Relaxed structures from a DFT study of gaseous AlF3(CO); name: carbonyltrifluoroaluminium

They can include metastable forms and fragments. An ion may have rearranged or come apart. Learned potentials proposed many of the starting structures.

The neutral form of AlF3(CO) (1 Al, 1 C, 3 F and 1 O atoms, singlet), relaxed in ωB97X-D3(BJ):
6
pbc="F F F"
Al -0.503 -0.584 0.302
F -0.515 -1.542 -1.041
F -1.791 0.409 0.578
F 0.447 -1.024 1.578
C 0.843 0.976 -0.504
O 1.519 1.765 -0.913

The cation of AlF3(CO) (1 Al, 1 C, 3 F and 1 O atoms, charge +1, doublet), relaxed in ωB97X-D3(BJ):
6
pbc="F F F"
Al -1.184 -0.618 0.009
F -0.583 -1.562 -1.151
F -2.488 -0.351 0.906
F 0.119 0.545 0.426
C 1.664 0.631 -0.236
O 2.471 1.355 0.045

The anion of AlF3(CO) (1 Al, 1 C, 3 F and 1 O atoms, charge -1, doublet), relaxed in ωB97X-D3(BJ):
6
pbc="F F F"
Al 0.44 -0.165 -0.325
F -0.06 -0.405 -1.923
F 0.903 -1.643 0.364
F 1.722 0.936 -0.231
C -1.131 0.74 0.604
O -1.874 0.537 1.511

The neutral form of AlF2(CO) (1 Al, 1 C, 2 F and 1 O atoms, doublet), relaxed in ωB97X-D3(BJ):
5
pbc="F F F"
Al 0.075 0.242 -0.633
F 0.77 -0.761 -1.731
F 0.035 1.87 -0.838
C -0.174 -0.44 1.142
O -0.705 -0.911 2.06

The cation of AlF2(CO) (1 Al, 1 C, 2 F and 1 O atoms, charge +1, singlet), relaxed in ωB97X-D3(BJ):
5
pbc="F F F"
Al 0.259 0.299 -0.796
F 0.756 -0.986 -1.619
F 0.017 1.885 -0.763
C -0.355 -0.414 1.093
O -0.677 -0.785 2.086

The anion of AlF2(CO) (1 Al, 1 C, 2 F and 1 O atoms, charge -1, singlet), relaxed in ωB97X-D3(BJ):
5
pbc="F F F"
Al -0.23 0.998 -1.702
F -0.948 1.285 -0.145
F 0.794 -0.355 -1.319
C 0.586 -0.562 1.617
O -0.203 -1.366 1.549
